Relaxed structures from a DFT study of N2O adsorbed on hydroxylated wurtzite ZnO(10-10), with 3.0 terminal OH, 3.0 bridging OH and 3.0 H2O per nm²

They can include metastable forms and reference structures, such as a clean host or a free molecule. Learned potentials proposed many of the starting structures, and made any amorphous part.

A slab (H32N2O81Zn64), relaxed in r2SCAN+rVV10 with the first 88 atoms held:
179
Lattice="12.9027 0 0 0 10.3924 0 0 0 31" pbc="T T F"
H 1.854 4.167 5.003
H 8.318 4.17 5.008
H 1.847 9.373 5
H 8.319 9.37 5.009
H 6.069 4.037 5.57
H 12.515 4.037 5.569
H 6.075 9.238 5.571
H 12.517 9.236 5.568
O 1.286 4.003 5.761
O 5.088 4.026 5.765
O 7.744 4.007 5.762
O 11.533 4.026 5.764
O 1.282 9.206 5.76
O 5.092 9.226 5.764
O 7.747 9.205 5.763
O 11.533 9.224 5.76
H 4.942 3.122 6.176
H 11.389 3.121 6.174
H 4.946 8.321 6.171
H 11.388 8.32 6.169
H 1.544 2.453 6.562
H 7.999 2.456 6.565
H 1.546 7.647 6.561
H 8.002 7.651 6.565
O 4.84 1.925 7.349
O 11.291 1.925 7.347
Zn 1.596 5.087 7.326
Zn 8.048 5.091 7.327
O 4.841 7.121 7.347
O 11.292 7.121 7.347
Zn 1.595 10.286 7.326
Zn 8.048 10.287 7.33
Zn 4.858 0.016 7.388
Zn 11.307 0.016 7.384
O 1.598 1.899 7.387
O 8.049 1.902 7.389
Zn 4.857 5.213 7.388
Zn 11.308 5.212 7.388
O 1.599 7.095 7.386
O 8.051 7.097 7.39
Zn 3.285 2.573 8.286
Zn 6.37 2.577 8.334
Zn 9.738 2.574 8.288
Zn 12.822 2.575 8.333
O 3.223 4.545 8.29
O 9.675 4.546 8.292
Zn 3.287 7.769 8.285
Zn 6.372 7.772 8.333
Zn 9.739 7.77 8.288
Zn 12.823 7.772 8.332
O 3.223 9.742 8.289
O 9.676 9.742 8.292
O 0.008 4.541 8.365
O 6.46 4.542 8.366
O 0.007 9.737 8.365
O 6.46 9.737 8.367
O 3.217 1.942 10.145
O 9.669 1.943 10.146
O 3.217 7.139 10.144
O 9.669 7.139 10.147
O 0 1.941 10.18
O 6.451 1.942 10.181
Zn 0.002 5.164 10.217
Zn 3.221 5.161 10.169
Zn 6.453 5.164 10.218
Zn 9.673 5.161 10.171
O 0 7.138 10.18
O 6.451 7.138 10.181
Zn 0.001 10.359 10.217
Zn 3.221 10.357 10.169
Zn 6.452 10.36 10.218
Zn 9.673 10.357 10.171
Zn 1.617 2.58 11.08
Zn 4.825 2.575 11.082
Zn 8.068 2.58 11.08
Zn 11.278 2.576 11.082
O 1.624 4.546 11.136
O 4.824 4.545 11.131
O 8.075 4.546 11.136
O 11.277 4.545 11.132
Zn 1.617 7.777 11.079
Zn 4.826 7.771 11.081
Zn 8.068 7.777 11.08
Zn 11.279 7.772 11.082
O 1.623 9.742 11.136
O 4.824 9.74 11.131
O 8.075 9.743 11.136
O 11.276 9.74 11.132
O 1.597 1.962 12.952
O 4.842 1.958 12.956
O 8.049 1.964 12.952
O 11.295 1.959 12.956
Zn 1.608 5.189 12.989
Zn 4.842 5.183 12.982
Zn 8.062 5.191 12.988
Zn 11.295 5.185 12.984
O 1.599 7.158 12.952
O 4.842 7.156 12.956
O 8.05 7.159 12.951
O 11.298 7.157 12.958
Zn 1.607 10.385 12.99
Zn 4.839 10.378 12.984
Zn 8.057 10.388 12.988
Zn 11.294 10.378 12.985
Zn 3.216 2.581 13.876
Zn 6.448 2.58 13.913
Zn 9.669 2.586 13.872
Zn 12.9 2.579 13.917
O 0.002 4.557 13.929
O 3.223 4.553 13.899
O 6.455 4.557 13.924
O 9.675 4.558 13.903
Zn 0.002 7.776 13.92
Zn 3.217 7.777 13.878
Zn 6.45 7.777 13.912
Zn 9.67 7.782 13.873
O 3.221 9.749 13.903
O 0.003 9.753 13.931
O 6.452 9.754 13.926
O 9.671 9.754 13.899
Zn 9.747 0.004 15.742
O 3.211 1.952 15.722
O 9.659 1.969 15.722
Zn 3.305 5.188 15.744
Zn 9.757 5.191 15.749
O 3.212 7.153 15.727
O 9.664 7.155 15.72
O 6.445 1.964 15.79
O 12.895 1.963 15.794
Zn 6.388 5.187 15.781
Zn 12.838 5.184 15.789
O 0 7.158 15.8
O 6.451 7.16 15.789
Zn 3.297 10.38 15.751
Zn 6.38 10.384 15.785
Zn 12.835 10.382 15.794
Zn 4.812 2.629 16.698
Zn 11.265 2.638 16.699
O 1.624 4.503 16.679
O 4.838 4.537 16.728
O 8.073 4.518 16.692
O 11.287 4.549 16.743
Zn 4.82 7.827 16.698
Zn 11.265 7.839 16.686
O 1.619 9.699 16.696
O 4.832 9.735 16.735
O 8.068 9.714 16.688
O 11.273 9.743 16.72
Zn 1.621 2.5 16.759
Zn 8.069 2.51 16.756
Zn 1.623 7.694 16.772
Zn 8.075 7.708 16.753
H 1.694 5.065 17.499
H 8.125 5.07 17.515
H 1.668 10.26 17.517
H 8.118 10.268 17.512
H 4.728 0.54 17.91
H 11.184 0.558 17.936
H 4.763 5.731 17.899
H 11.193 5.761 17.924
O 1.927 1.412 18.32
O 4.582 1.444 18.322
O 8.372 1.427 18.322
O 11.023 1.464 18.325
O 1.971 6.575 18.308
O 4.616 6.632 18.317
O 8.396 6.635 18.324
O 11.038 6.667 18.326
H 3.601 1.454 18.519
H 10.038 1.469 18.509
H 3.632 6.632 18.506
H 10.051 6.673 18.508
H 1.323 1.54 19.057
H 7.796 1.59 19.074
H 1.423 6.627 19.096
H 7.824 6.796 19.079
N 12.707 9.331 19.502
N 12.885 8.389 20.092
O 0.183 7.401 20.705

A slab (H32N2O81Zn64), relaxed in r2SCAN+rVV10 with the first 88 atoms held:
179
Lattice="12.9027 0 0 0 10.3924 0 0 0 31" pbc="T T F"
H 1.854 4.167 5.003
H 8.318 4.17 5.008
H 1.847 9.373 5
H 8.319 9.37 5.009
H 6.069 4.037 5.57
H 12.515 4.037 5.569
H 6.075 9.238 5.571
H 12.517 9.236 5.568
O 1.286 4.003 5.761
O 5.088 4.026 5.765
O 7.744 4.007 5.762
O 11.533 4.026 5.764
O 1.282 9.206 5.76
O 5.092 9.226 5.764
O 7.747 9.205 5.763
O 11.533 9.224 5.76
H 4.942 3.122 6.176
H 11.389 3.121 6.174
H 4.946 8.321 6.171
H 11.388 8.32 6.169
H 1.544 2.453 6.562
H 7.999 2.456 6.565
H 1.546 7.647 6.561
H 8.002 7.651 6.565
O 4.84 1.925 7.349
O 11.291 1.925 7.347
Zn 1.596 5.087 7.326
Zn 8.048 5.091 7.327
O 4.841 7.121 7.347
O 11.292 7.121 7.347
Zn 1.595 10.286 7.326
Zn 8.048 10.287 7.33
Zn 4.858 0.016 7.388
Zn 11.307 0.016 7.384
O 1.598 1.899 7.387
O 8.049 1.902 7.389
Zn 4.857 5.213 7.388
Zn 11.308 5.212 7.388
O 1.599 7.095 7.386
O 8.051 7.097 7.39
Zn 3.285 2.573 8.286
Zn 6.37 2.577 8.334
Zn 9.738 2.574 8.288
Zn 12.822 2.575 8.333
O 3.223 4.545 8.29
O 9.675 4.546 8.292
Zn 3.287 7.769 8.285
Zn 6.372 7.772 8.333
Zn 9.739 7.77 8.288
Zn 12.823 7.772 8.332
O 3.223 9.742 8.289
O 9.676 9.742 8.292
O 0.008 4.541 8.365
O 6.46 4.542 8.366
O 0.007 9.737 8.365
O 6.46 9.737 8.367
O 3.217 1.942 10.145
O 9.669 1.943 10.146
O 3.217 7.139 10.144
O 9.669 7.139 10.147
O 0 1.941 10.18
O 6.451 1.942 10.181
Zn 0.002 5.164 10.217
Zn 3.221 5.161 10.169
Zn 6.453 5.164 10.218
Zn 9.673 5.161 10.171
O 0 7.138 10.18
O 6.451 7.138 10.181
Zn 0.001 10.359 10.217
Zn 3.221 10.357 10.169
Zn 6.452 10.36 10.218
Zn 9.673 10.357 10.171
Zn 1.617 2.58 11.08
Zn 4.825 2.575 11.082
Zn 8.068 2.58 11.08
Zn 11.278 2.576 11.082
O 1.624 4.546 11.136
O 4.824 4.545 11.131
O 8.075 4.546 11.136
O 11.277 4.545 11.132
Zn 1.617 7.777 11.079
Zn 4.826 7.771 11.081
Zn 8.068 7.777 11.08
Zn 11.279 7.772 11.082
O 1.623 9.742 11.136
O 4.824 9.74 11.131
O 8.075 9.743 11.136
O 11.276 9.74 11.132
O 1.599 1.962 12.952
O 4.842 1.959 12.957
O 8.048 1.963 12.953
O 11.295 1.96 12.956
Zn 1.609 5.189 12.989
Zn 4.84 5.183 12.985
Zn 8.057 5.189 12.989
Zn 11.294 5.183 12.985
O 1.599 7.158 12.95
O 4.842 7.155 12.956
O 8.046 7.158 12.951
O 11.296 7.156 12.957
Zn 1.609 10.386 12.989
Zn 4.84 10.379 12.984
Zn 8.057 10.387 12.989
Zn 11.294 10.38 12.984
Zn -0.001 2.58 13.916
Zn 3.217 2.583 13.878
Zn 6.448 2.58 13.917
Zn 9.668 2.583 13.874
O 0.003 4.557 13.929
O 3.221 4.556 13.905
O 6.452 4.557 13.928
O 9.673 4.555 13.901
Zn 0.002 7.776 13.913
Zn 3.217 7.779 13.878
Zn 6.447 7.776 13.917
Zn 9.666 7.779 13.868
O 0.002 9.754 13.928
O 3.221 9.752 13.904
O 6.454 9.754 13.928
O 9.672 9.752 13.9
O 3.209 1.959 15.725
O 9.664 1.96 15.722
Zn 9.748 5.188 15.746
O 3.208 7.155 15.724
O 9.655 7.153 15.715
Zn 9.747 10.387 15.744
O 6.447 1.963 15.794
O 12.898 1.964 15.793
Zn 3.298 5.191 15.753
Zn 6.381 5.187 15.787
Zn 12.839 5.188 15.787
O -0.001 7.161 15.791
O 6.446 7.16 15.794
Zn 3.3 10.387 15.751
Zn 6.383 10.383 15.788
Zn 12.838 10.383 15.787
Zn 4.814 2.631 16.702
Zn 11.267 2.64 16.695
O 1.618 4.514 16.698
O 4.832 4.539 16.733
O 8.069 4.513 16.691
O 11.283 4.548 16.732
Zn 4.812 7.827 16.701
Zn 11.262 7.821 16.671
O 1.62 9.71 16.689
O 4.833 9.736 16.733
O 8.072 9.71 16.693
O 11.281 9.734 16.73
Zn 1.621 2.506 16.764
Zn 8.073 2.506 16.761
Zn 1.621 7.707 16.771
Zn 8.071 7.706 16.76
H 1.666 5.066 17.523
H 8.119 5.066 17.515
H 1.666 10.254 17.52
H 8.129 10.262 17.518
H 4.732 0.541 17.914
H 11.174 0.545 17.86
H 4.733 5.74 17.916
H 11.182 5.746 17.908
O 1.934 1.423 18.324
O 4.585 1.445 18.323
O 8.395 1.425 18.323
O 11.044 1.436 18.307
O 1.935 6.617 18.326
O 4.583 6.644 18.323
O 8.386 6.617 18.319
O 11.024 6.65 18.313
H 3.602 1.455 18.517
H 10.062 1.45 18.509
H 3.597 6.653 18.508
H 10.035 6.657 18.494
H 1.36 1.566 19.081
H 7.829 1.581 19.084
H 1.397 6.839 19.09
H 7.84 6.798 19.089
N 12.801 9.037 19.564
N 11.685 9.09 19.709
O 10.52 9.147 19.854
